Relaxed structures from a DFT study of these cases:
- bis(ethylcyclopentadienyl)ruthenium adsorbed on a full inhibitor layer of ethanol (bound by EtOH + OH* → C2H5O* + H2O; 5.6 per nm²) on Cu2O(100) with 5.6 bridging OH per nm² (a model of copper's native oxide)
- the reaction [C2H5O]* + Ru(EtCp)2 → EtCp* + [C2H5O]Ru(EtCp) (Ru(EtCp)2 = bis(ethylcyclopentadienyl)ruthenium) at a full inhibitor layer of ethanol (bound by EtOH + OH* → C2H5O* + H2O; 5.6 per nm²) on Cu2O(100) with 5.6 bridging OH per nm² (a model of copper's native oxide)
- bis(ethylcyclopentadienyl)ruthenium adsorbed on a full inhibitor layer of ethanol (bound by EtOH + OH* → C2H5O* + H2O; 5.6 per nm²), less one molecule per cell, on Cu2O(100) with 5.6 bridging OH per nm² (a model of copper's native oxide)
- the reaction Ru(EtCp)2 → C14H17Ru* + H* (by C-H scission, and then H2O leaves to the gas; Ru(EtCp)2 = bis(ethylcyclopentadienyl)ruthenium) at a full inhibitor layer of ethanol (bound by EtOH + OH* → C2H5O* + H2O; 5.6 per nm²), less one molecule per cell, on Cu2O(100) with 5.6 bridging OH per nm² (a model of copper's native oxide)
- the reaction [C2H5O]* + Ru(EtCp)2 → EtCp* + [C2H5O]Ru(EtCp) (Ru(EtCp)2 = bis(ethylcyclopentadienyl)ruthenium) at a full inhibitor layer of ethanol (bound by EtOH + OH* → C2H5O* + H2O; 5.6 per nm²), less one molecule per cell, on Cu2O(100) with 5.6 bridging OH per nm² (a model of copper's native oxide)

They can include metastable forms and reference structures, such as a clean host or a free molecule. Learned potentials proposed many of the starting structures, and made any amorphous part.

A slab (C30Cu64H66O40Ru), relaxed in r2SCAN+rVV10 with the first 56 atoms held:
201
Lattice="11.9648 0 0 0 11.9648 0 0 0 32.5" pbc="T T F"
H 2.984 0.804 6.008
H 8.967 0.816 6.012
H 5.975 3.802 6.002
H 11.955 3.81 6.005
H 2.991 6.791 6.003
H 8.97 6.787 6
H 5.982 9.79 6.003
H 11.963 9.783 6.015
O 5.976 2.989 6.521
O 11.957 2.994 6.521
O 2.989 5.976 6.522
O 8.971 5.975 6.521
O 5.98 8.975 6.521
O 11.962 8.967 6.53
O 2.984 11.954 6.526
O 8.966 11.963 6.525
Cu 1.565 0.014 7.71
Cu 4.402 0.014 7.711
Cu 7.549 0.019 7.711
Cu 10.384 0.017 7.71
Cu 1.411 3.013 7.706
Cu 4.558 3.011 7.706
Cu 7.394 3.013 7.707
Cu 10.54 3.014 7.707
Cu 1.57 6.001 7.707
Cu 4.406 5.999 7.708
Cu 7.552 5.999 7.706
Cu 10.388 6.001 7.708
Cu 1.416 8.988 7.714
Cu 4.563 8.997 7.707
Cu 7.397 8.995 7.708
Cu 10.542 8.988 7.713
O 5.975 0.001 8.656
O 2.984 2.989 8.651
O 8.967 2.991 8.653
O 5.98 5.982 8.652
O 11.962 5.983 8.652
O 2.992 8.972 8.655
O 8.968 8.971 8.656
O 11.957 11.963 8.655
Cu 2.983 1.487 9.713
Cu 5.978 1.505 9.71
Cu 8.969 1.488 9.714
Cu 11.959 1.503 9.708
Cu 2.985 4.491 9.708
Cu 5.98 4.481 9.716
Cu 8.97 4.493 9.71
Cu 11.96 4.482 9.714
Cu 2.989 7.469 9.715
Cu 5.978 7.486 9.708
Cu 8.969 7.469 9.718
Cu 11.961 7.485 9.71
Cu 2.986 10.476 9.71
Cu 5.977 10.463 9.717
Cu 8.969 10.476 9.71
Cu 11.958 10.46 9.715
O 5.981 2.991 10.794
O 11.938 2.989 10.79
O 2.987 5.977 10.787
O 8.965 5.976 10.792
O 0.019 8.969 10.787
O 5.986 8.972 10.787
O 2.989 11.962 10.794
O 8.957 11.963 10.791
Cu 4.463 0.014 11.9
Cu 7.471 0.015 11.877
Cu 1.457 2.987 11.877
Cu 4.487 2.985 11.866
Cu 7.448 2.999 11.903
Cu 10.458 2.98 11.885
Cu 1.502 5.959 11.868
Cu 4.467 6.006 11.875
Cu 7.48 5.985 11.873
Cu 10.445 5.964 11.881
Cu 10.498 8.945 11.86
Cu 1.498 8.98 11.879
Cu 4.515 8.983 11.88
Cu 7.473 8.961 11.863
Cu 1.498 11.956 11.873
Cu 10.443 11.962 11.876
O 5.976 0.045 12.948
O 2.977 2.982 12.912
O 11.961 5.943 12.918
O 5.976 6.031 12.924
O 8.99 8.924 12.897
O 3.01 8.994 12.923
O 11.954 11.953 12.925
O 8.959 2.993 12.952
Cu 2.923 1.401 13.849
Cu 5.897 4.428 13.82
Cu 2.961 7.392 13.818
Cu 8.943 7.351 13.849
Cu 0.024 7.528 13.849
Cu 11.948 10.354 13.836
Cu 8.959 10.541 13.772
Cu 8.936 1.42 13.893
Cu 0.008 1.561 13.878
Cu 5.965 1.62 13.904
Cu 11.908 4.362 13.854
Cu 3.03 4.563 13.851
Cu 8.981 4.56 13.909
Cu 6.089 7.6 13.88
Cu 6.069 10.424 13.877
Cu 2.989 10.572 13.863
O 2.932 5.99 15.027
O 11.906 8.942 15.039
O 8.882 11.917 15.01
O 2.868 0.005 15.071
O 11.866 2.969 15.079
O 5.788 3.055 15.063
O 8.883 5.976 15.094
O 6.071 9.015 15.079
H 1.935 9.079 15.634
H 4.846 0.216 15.686
H 1.885 3.127 15.699
H 4.907 6.08 15.684
H 10.866 6.112 15.722
H 8.049 9.059 15.746
H 10.794 0.295 15.778
H 7.707 3.067 15.875
C 3.84 0.093 16.117
C 0.872 3.075 16.126
C 3.883 6.107 16.089
C 9.851 6.08 16.145
C 0.928 9.004 16.077
C 7.02 9.055 16.147
C 9.832 11.82 16.081
C 6.662 3.22 16.185
H 10.021 10.759 16.28
H 1.084 6.888 16.43
H 4.071 9.943 16.446
H 6.581 4.259 16.528
H 7.002 6.94 16.529
H 0.998 0.973 16.57
H 0.694 4.024 16.648
H 3.853 4.032 16.634
H 9.949 3.98 16.604
H 3.748 7.093 16.553
H 0.756 9.928 16.639
H 3.626 1.003 16.691
H 9.688 7.036 16.659
H 6.88 10.002 16.687
H 6.399 1.234 16.967
C 0.862 7.801 16.99
C 3.818 10.843 17.015
H 9.144 1.617 17.1
C 0.777 1.912 17.087
C 9.736 4.925 17.114
C 3.7 5.006 17.107
C 6.835 7.874 17.073
C 9.29 0.553 17.306
C 6.298 2.268 17.301
H 11.745 1.856 17.527
H 8.735 4.879 17.55
H 2.697 5.04 17.538
H 11.843 7.718 17.455
H 5.828 7.87 17.497
H 2.836 10.711 17.476
H 8.329 0.12 17.59
H 5.271 2.434 17.63
H 1.604 7.905 17.787
H 4.559 10.96 17.81
H 1.505 2.037 17.895
H 10.461 5.049 17.924
H 4.43 5.115 17.914
H 7.555 7.923 17.894
H 9.381 9.757 17.995
H 9.967 0.448 18.156
H 6.964 2.419 18.155
H 11.745 10.971 18.531
C 10.098 9.46 18.745
C 11.345 10.099 19.03
H 7.098 9.808 19.364
C 9.963 8.349 19.633
H 9.128 7.665 19.664
H 6.197 11.269 19.772
H 5.418 9.694 19.912
C 0.005 9.379 20.092
C 6.36 10.225 20.052
H 8.261 0.442 20.23
C 11.121 8.291 20.473
H 0.962 9.609 20.538
Ru 10.075 10.199 20.789
H 0.144 6.497 20.999
C 8.721 11.885 21.055
H 10.633 1.052 21.343
H 9.677 5.997 21.277
C 11.453 7.234 21.479
C 6.848 10.108 21.491
C 9.985 0.241 21.638
C 8.18 10.745 21.733
H 6.91 9.053 21.777
C 10.237 6.52 22.055
H 6.11 10.564 22.162
H 0.076 7.685 22.283
H 9.562 7.236 22.528
C 9.125 10.37 22.744
C 10.233 11.268 22.686
H 10.535 5.778 22.798
H 11.107 11.24 23.32
H 9.006 9.552 23.438

A slab (C30Cu64H66O40Ru), relaxed in r2SCAN+rVV10 with the first 56 atoms held:
201
Lattice="11.9648 0 0 0 11.9648 0 0 0 32.5" pbc="T T F"
H 2.984 0.804 6.008
H 8.967 0.816 6.012
H 5.975 3.802 6.002
H 11.955 3.81 6.005
H 2.991 6.791 6.003
H 8.97 6.787 6
H 5.982 9.79 6.003
H 11.963 9.783 6.015
O 5.976 2.989 6.521
O 11.957 2.994 6.521
O 2.989 5.976 6.522
O 8.971 5.975 6.521
O 5.98 8.975 6.521
O 11.962 8.967 6.53
O 2.984 11.954 6.526
O 8.966 11.963 6.525
Cu 1.565 0.014 7.71
Cu 4.402 0.014 7.711
Cu 7.549 0.019 7.711
Cu 10.384 0.017 7.71
Cu 1.411 3.013 7.706
Cu 4.558 3.011 7.706
Cu 7.394 3.013 7.707
Cu 10.54 3.014 7.707
Cu 1.57 6.001 7.707
Cu 4.406 5.999 7.708
Cu 7.552 5.999 7.706
Cu 10.388 6.001 7.708
Cu 1.416 8.988 7.714
Cu 4.563 8.997 7.707
Cu 7.397 8.995 7.708
Cu 10.542 8.988 7.713
O 5.975 0.001 8.656
O 2.984 2.989 8.651
O 8.967 2.991 8.653
O 5.98 5.982 8.652
O 11.962 5.983 8.652
O 2.992 8.972 8.655
O 8.968 8.971 8.656
O 11.957 11.963 8.655
Cu 2.983 1.487 9.713
Cu 5.978 1.505 9.71
Cu 8.969 1.488 9.714
Cu 11.959 1.503 9.708
Cu 2.985 4.491 9.708
Cu 5.98 4.481 9.716
Cu 8.97 4.493 9.71
Cu 11.96 4.482 9.714
Cu 2.989 7.469 9.715
Cu 5.978 7.486 9.708
Cu 8.969 7.469 9.718
Cu 11.961 7.485 9.71
Cu 2.986 10.476 9.71
Cu 5.977 10.463 9.717
Cu 8.969 10.476 9.71
Cu 11.958 10.46 9.715
O 0.003 2.99 10.789
O 5.973 2.99 10.793
O 2.975 5.977 10.789
O 8.971 5.978 10.793
O 6.003 8.97 10.787
O 11.941 8.97 10.789
O 2.977 11.963 10.79
O 8.967 11.963 10.79
Cu 1.49 0 11.87
Cu 4.459 0.013 11.879
Cu 7.479 0.005 11.869
Cu 10.441 0.013 11.889
Cu 1.48 3.002 11.886
Cu 4.491 2.991 11.879
Cu 7.456 2.998 11.882
Cu 10.485 2.988 11.874
Cu 1.488 5.975 11.872
Cu 4.457 5.98 11.877
Cu 7.483 5.963 11.871
Cu 10.445 5.981 11.893
Cu 1.465 8.98 11.862
Cu 4.51 8.968 11.853
Cu 7.478 8.975 11.884
Cu 10.469 8.966 11.884
O 5.973 0.02 12.921
O 11.954 0.015 12.931
O 2.989 3.012 12.937
O 8.976 2.999 12.918
O 5.973 5.962 12.917
O 11.956 5.979 12.939
O 2.992 8.982 12.88
O 8.976 8.975 12.948
Cu 2.935 1.415 13.844
Cu 8.909 1.416 13.848
Cu 2.91 7.401 13.807
Cu 6.051 7.545 13.848
Cu 5.994 10.382 13.823
Cu 11.921 10.386 13.847
Cu 2.985 10.559 13.822
Cu 0.059 1.585 13.889
Cu 6.009 1.595 13.875
Cu 5.937 4.387 13.865
Cu 11.958 4.394 13.871
Cu 2.996 4.592 13.878
Cu 8.993 4.565 13.88
Cu 8.929 7.374 13.853
Cu 0.023 7.565 13.874
Cu 8.986 10.568 13.87
O 2.875 6.024 15.047
O 5.968 8.97 15.024
O 2.9 11.957 15.031
O 8.867 0.017 15.062
O 5.883 2.994 15.084
O 11.927 2.994 15.085
O 8.884 5.975 15.072
O 11.877 8.984 15.061
H 4.904 0.135 15.595
H 4.861 6.229 15.649
H 10.845 0.202 15.693
H 7.852 3.16 15.747
H 10.861 6.148 15.709
H 1.887 9.137 15.705
H 7.937 9.077 15.694
H 1.925 3.136 15.775
C 3.904 0.048 16.05
C 9.831 0.125 16.115
C 9.845 6.08 16.128
C 3.85 6.181 16.083
C 0.869 9.09 16.121
C 6.912 9.064 16.095
C 0.896 3.089 16.166
C 6.832 3.089 16.155
H 4.068 9.891 16.353
H 9.978 9.983 16.527
H 1.024 0.986 16.623
H 3.74 0.966 16.627
H 6.972 0.981 16.568
H 9.634 1.064 16.649
H 9.991 3.976 16.553
H 4 4.097 16.602
H 0.981 6.989 16.574
H 6.96 6.966 16.575
H 3.665 7.146 16.571
H 0.691 10.042 16.639
H 6.753 10.027 16.596
H 0.707 4.037 16.685
H 6.634 4.027 16.689
H 9.653 7.023 16.657
C 3.863 10.791 16.939
C 0.761 1.924 17.121
C 6.732 1.909 17.096
C 9.76 4.907 17.078
C 3.775 5.054 17.084
C 0.762 7.931 17.086
C 6.758 7.92 17.072
C 9.76 10.913 17.061
H 2.889 10.687 17.426
H 5.732 1.834 17.527
H 11.703 1.852 17.498
H 8.764 4.832 17.518
H 2.779 5.004 17.53
H 5.75 7.9 17.49
H 11.727 7.878 17.521
H 8.773 10.84 17.522
H 4.629 10.873 17.715
H 7.444 2.031 17.917
H 10.486 5.033 17.886
H 4.506 5.212 17.882
H 7.471 8.036 17.893
H 1.486 8.057 17.896
H 10.504 11.031 17.853
H 1.428 2.063 17.977
H 3.182 0.645 18.725
H 3.355 3.317 19.03
C 3.751 1.159 19.481
H 1.323 11.393 19.467
C 3.839 2.575 19.645
H 0.271 10.001 19.78
H 11.582 11.636 19.836
H 5.62 10.742 19.982
C 0.493 11.029 20.075
H 3.903 10.492 20.212
C 4.537 0.527 20.496
H 0.134 1.891 20.598
C 4.771 11.018 20.623
C 4.68 2.83 20.769
H 4.946 3.802 21.155
C 5.107 1.572 21.294
Ru 2.925 1.695 21.412
C 0.751 1.771 21.476
C 0.829 11.113 21.559
H 1.657 10.436 21.794
C 1.188 0.524 22.03
C 5.046 10.543 22.044
H 5.751 1.435 22.149
H 1.124 3.888 22.105
H 5.172 9.461 22.075
H 11.936 10.755 22.142
C 1.276 2.833 22.275
H 5.956 10.993 22.444
H 4.221 10.816 22.704
C 1.983 0.833 23.18
C 2.039 2.252 23.331
H 2.454 0.109 23.828
H 2.566 2.789 24.105

A slab (C30Cu64H66O40Ru), relaxed in r2SCAN+rVV10 with the first 56 atoms held:
201
Lattice="11.9648 0 0 0 11.9648 0 0 0 32.5" pbc="T T F"
H 2.984 0.804 6.008
H 8.967 0.816 6.012
H 5.975 3.802 6.002
H 11.955 3.81 6.005
H 2.991 6.791 6.003
H 8.97 6.787 6
H 5.982 9.79 6.003
H 11.963 9.783 6.015
O 5.976 2.989 6.521
O 11.957 2.994 6.521
O 2.989 5.976 6.522
O 8.971 5.975 6.521
O 5.98 8.975 6.521
O 11.962 8.967 6.53
O 2.984 11.954 6.526
O 8.966 11.963 6.525
Cu 1.565 0.014 7.71
Cu 4.402 0.014 7.711
Cu 7.549 0.019 7.711
Cu 10.384 0.017 7.71
Cu 1.411 3.013 7.706
Cu 4.558 3.011 7.706
Cu 7.394 3.013 7.707
Cu 10.54 3.014 7.707
Cu 1.57 6.001 7.707
Cu 4.406 5.999 7.708
Cu 7.552 5.999 7.706
Cu 10.388 6.001 7.708
Cu 1.416 8.988 7.714
Cu 4.563 8.997 7.707
Cu 7.397 8.995 7.708
Cu 10.542 8.988 7.713
O 5.975 0.001 8.656
O 2.984 2.989 8.651
O 8.967 2.991 8.653
O 5.98 5.982 8.652
O 11.962 5.983 8.652
O 2.992 8.972 8.655
O 8.968 8.971 8.656
O 11.957 11.963 8.655
Cu 2.983 1.487 9.713
Cu 5.978 1.505 9.71
Cu 8.969 1.488 9.714
Cu 11.959 1.503 9.708
Cu 2.985 4.491 9.708
Cu 5.98 4.481 9.716
Cu 8.97 4.493 9.71
Cu 11.96 4.482 9.714
Cu 2.989 7.469 9.715
Cu 5.978 7.486 9.708
Cu 8.969 7.469 9.718
Cu 11.961 7.485 9.71
Cu 2.986 10.476 9.71
Cu 5.977 10.463 9.717
Cu 8.969 10.476 9.71
Cu 11.958 10.46 9.715
O 5.969 2.991 10.793
O 11.94 2.988 10.791
O 2.984 5.977 10.786
O 8.961 5.976 10.791
O 0.021 8.97 10.786
O 5.984 8.973 10.786
O 2.993 11.962 10.795
O 8.956 11.963 10.791
Cu 4.465 0.014 11.903
Cu 7.469 0.015 11.875
Cu 1.457 2.98 11.881
Cu 4.477 2.982 11.868
Cu 7.439 3.001 11.899
Cu 10.456 2.981 11.879
Cu 1.499 5.955 11.867
Cu 4.463 6.005 11.877
Cu 7.474 5.983 11.87
Cu 10.443 5.959 11.877
Cu 10.498 8.936 11.857
Cu 1.499 8.98 11.877
Cu 4.513 8.986 11.878
Cu 7.473 8.954 11.858
Cu 1.501 11.956 11.873
Cu 10.445 11.959 11.871
O 2.971 2.972 12.923
O 8.953 2.996 12.941
O 11.958 5.936 12.915
O 5.972 6.032 12.925
O 8.989 8.904 12.892
O 3.009 8.994 12.922
O 11.955 11.95 12.921
O 5.978 0.046 12.952
Cu 5.879 4.428 13.819
Cu 11.894 4.355 13.849
Cu 2.951 7.388 13.81
Cu 0.009 7.522 13.843
Cu 11.941 10.351 13.832
Cu 8.964 10.521 13.763
Cu 2.928 1.394 13.867
Cu 8.929 1.421 13.879
Cu 0.002 1.554 13.882
Cu 5.951 1.619 13.91
Cu 3.02 4.558 13.855
Cu 8.971 4.556 13.909
Cu 8.936 7.338 13.853
Cu 6.089 7.598 13.886
Cu 6.069 10.425 13.878
Cu 2.99 10.571 13.865
O 2.913 5.991 15.024
O 11.899 8.936 15.032
O 8.877 11.91 14.984
O 11.851 2.965 15.077
O 5.759 3.057 15.064
O 8.866 5.966 15.099
O 6.072 9.016 15.079
O 2.868 11.958 15.083
H 1.936 9.02 15.609
H 4.839 0.204 15.722
H 1.868 3.15 15.697
H 4.883 6.106 15.692
H 10.846 6.105 15.733
H 10.785 0.266 15.767
H 8.045 9.068 15.758
H 7.674 3.082 15.884
C 3.83 0.064 16.141
C 0.854 3.089 16.124
C 3.856 6.118 16.091
C 0.931 8.982 16.06
C 9.808 11.826 16.072
C 6.628 3.232 16.189
C 9.83 6.064 16.154
C 7.014 9.064 16.154
H 9.963 10.768 16.308
H 1.033 6.869 16.44
H 4.094 9.909 16.422
H 6.541 4.273 16.525
H 1.009 0.992 16.588
H 0.665 4.039 16.639
H 3.844 4.041 16.628
H 9.937 3.962 16.592
H 6.995 6.952 16.55
H 3.706 7.1 16.558
H 0.794 9.919 16.611
H 3.602 0.957 16.735
H 9.661 7.015 16.676
H 6.87 10.014 16.686
H 6.365 1.251 16.986
H 9.123 1.667 17.007
C 0.833 7.794 16.989
C 3.808 10.789 17.006
C 0.775 1.934 17.096
C 9.718 4.9 17.111
C 3.682 5.011 17.105
C 6.823 7.89 17.088
C 9.265 0.613 17.262
C 6.262 2.288 17.311
H 2.816 10.628 17.434
H 11.744 1.867 17.537
H 8.716 4.844 17.542
H 2.679 5.034 17.536
H 11.813 7.742 17.454
H 5.813 7.888 17.502
H 8.302 0.195 17.563
H 5.235 2.454 17.637
H 1.578 7.886 17.785
H 4.522 10.9 17.828
H 1.5 2.079 17.902
H 10.439 5.018 17.926
H 4.41 5.124 17.913
H 7.536 7.941 17.915
H 9.264 9.666 18.014
H 9.938 0.544 18.119
H 6.928 2.446 18.164
H 11.595 11.003 18.23
C 10.037 9.481 18.744
C 11.271 10.19 18.86
H 1.626 11.825 19.189
H 7.088 9.936 19.414
H 2.156 9.422 19.732
H 6.245 11.453 19.736
C 10.013 8.473 19.753
H 9.221 7.758 19.921
C 0.058 9.623 19.938
H 5.429 9.919 20.034
H 8.293 0.666 20.078
C 6.391 10.431 20.094
C 1.76 11.479 20.216
C 1.448 9.994 20.347
C 11.234 8.564 20.489
H 2.794 11.688 20.5
Ru 10.135 10.441 20.699
H 1.096 0.102 20.853
C 8.789 0.184 20.905
H 10.701 1.335 21.063
H 11.529 7.928 21.31
C 10.071 0.537 21.424
H 1.609 9.668 21.379
C 6.931 10.412 21.52
C 8.273 11.055 21.671
H 6.994 9.381 21.879
H 6.22 10.923 22.181
C 10.358 11.632 22.517
C 9.252 10.741 22.668
H 11.241 11.657 23.136
H 9.153 9.974 23.42

A slab (C16Cu64H48O40), relaxed in r2SCAN+rVV10 with the first 56 atoms held:
168
Lattice="11.9648 0 0 0 11.9648 0 0 0 25" pbc="T T F"
H 2.984 0.804 6.008
H 8.967 0.816 6.012
H 5.975 3.802 6.002
H 11.955 3.81 6.005
H 2.991 6.791 6.003
H 8.97 6.787 6
H 5.982 9.79 6.003
H 11.963 9.783 6.015
O 5.976 2.989 6.521
O 11.957 2.994 6.521
O 2.989 5.976 6.522
O 8.971 5.975 6.521
O 5.98 8.975 6.521
O 11.962 8.967 6.53
O 2.984 11.954 6.526
O 8.966 11.963 6.525
Cu 1.565 0.014 7.71
Cu 4.402 0.014 7.711
Cu 7.549 0.019 7.712
Cu 10.384 0.017 7.71
Cu 1.411 3.013 7.706
Cu 4.558 3.011 7.706
Cu 7.394 3.013 7.707
Cu 10.54 3.014 7.707
Cu 1.57 6.001 7.707
Cu 4.406 5.999 7.708
Cu 7.552 5.999 7.706
Cu 10.388 6.001 7.708
Cu 1.416 8.988 7.714
Cu 4.563 8.997 7.707
Cu 7.397 8.995 7.708
Cu 10.542 8.988 7.713
O 5.975 0.001 8.656
O 2.984 2.989 8.651
O 8.967 2.991 8.653
O 5.98 5.982 8.652
O 11.962 5.983 8.652
O 2.992 8.972 8.655
O 8.968 8.971 8.656
O 11.957 11.963 8.655
Cu 2.983 1.487 9.713
Cu 5.978 1.505 9.71
Cu 8.969 1.488 9.714
Cu 11.959 1.503 9.708
Cu 2.985 4.491 9.708
Cu 5.98 4.481 9.716
Cu 8.97 4.493 9.71
Cu 11.96 4.482 9.714
Cu 2.989 7.469 9.715
Cu 5.978 7.486 9.708
Cu 8.969 7.469 9.718
Cu 11.961 7.485 9.71
Cu 2.986 10.476 9.71
Cu 5.977 10.463 9.717
Cu 8.969 10.476 9.71
Cu 11.958 10.46 9.715
O 5.992 2.992 10.795
O 11.93 2.99 10.791
O 2.979 5.977 10.787
O 8.969 5.975 10.791
O 0.016 8.97 10.787
O 5.974 8.972 10.786
O 2.996 11.962 10.791
O 8.957 11.962 10.791
Cu 4.47 0.015 11.893
Cu 7.478 0.006 11.884
Cu 1.456 2.998 11.87
Cu 4.491 2.996 11.859
Cu 7.458 2.969 11.911
Cu 10.454 2.957 11.892
Cu 1.494 5.972 11.87
Cu 4.46 6.003 11.874
Cu 7.48 5.978 11.866
Cu 10.447 5.97 11.883
Cu 10.49 8.949 11.855
Cu 1.49 8.983 11.883
Cu 4.503 8.982 11.881
Cu 7.465 8.962 11.857
Cu 1.504 11.962 11.865
Cu 10.442 11.959 11.875
O 5.978 0.04 12.946
O 2.978 3.004 12.902
O 5.974 6.029 12.914
O 11.958 5.979 12.927
O 8.98 8.923 12.891
O 3.001 8.993 12.929
O 11.96 11.959 12.912
O 8.963 2.921 12.972
Cu 2.941 1.418 13.834
Cu 5.905 4.429 13.813
Cu 11.908 4.382 13.835
Cu 3.01 4.583 13.85
Cu 8.933 7.343 13.832
Cu 2.932 7.4 13.836
Cu 11.913 10.365 13.827
Cu 8.963 10.53 13.787
Cu 8.98 1.36 13.945
Cu 0.002 1.56 13.875
Cu 5.956 1.616 13.894
Cu 8.991 4.516 13.885
Cu 0.014 7.56 13.867
Cu 6.082 7.591 13.88
Cu 6.05 10.416 13.866
Cu 2.997 10.573 13.865
O 2.896 5.998 15.044
O 2.886 0.019 15.053
O 11.876 2.983 15.053
O 5.8 3.053 15.05
O 8.886 5.948 15.054
O 6.051 9.009 15.071
O 11.85 8.975 15.055
O 8.898 11.865 15.077
H 4.862 0.2 15.683
H 1.897 3.155 15.663
H 4.875 6.142 15.684
H 10.861 6.11 15.7
H 8.033 9.071 15.725
H 1.855 9.174 15.704
H 10.845 0.04 15.818
H 7.738 3.071 15.818
C 3.85 0.107 16.107
C 0.886 3.098 16.096
C 9.843 6.047 16.114
C 3.855 6.117 16.1
C 0.838 9.086 16.117
C 7.007 9.074 16.133
C 9.842 11.687 16.142
C 6.699 3.202 16.156
H 9.906 10.615 16.37
H 1.021 1 16.543
H 9.969 3.941 16.526
H 6.61 4.232 16.525
H 1.02 6.98 16.521
H 4.039 9.959 16.474
H 0.706 4.049 16.613
H 3.911 4.026 16.582
H 7.013 6.969 16.572
H 9.654 6.989 16.644
H 3.689 7.082 16.596
H 6.871 10.033 16.65
H 3.649 1.03 16.662
H 0.629 10.02 16.654
H 6.494 1.194 16.89
C 3.792 10.872 17.024
H 9.343 1.563 17.139
C 0.8 1.939 17.059
C 9.746 4.87 17.058
C 3.727 4.979 17.086
C 0.769 7.901 17.054
C 6.83 7.916 17.089
C 6.376 2.217 17.254
C 9.407 0.495 17.363
H 11.768 1.881 17.499
H 8.748 4.802 17.496
H 2.73 4.961 17.531
H 11.737 7.804 17.488
H 5.819 7.908 17.501
H 2.8 10.767 17.468
H 5.352 2.351 17.607
H 8.429 0.153 17.701
H 4.521 10.989 17.831
H 1.527 2.067 17.866
H 10.472 4.982 17.869
H 4.462 5.093 17.887
H 1.488 8.031 17.868
H 7.54 7.998 17.916
H 7.056 2.358 18.097
H 10.123 0.353 18.177
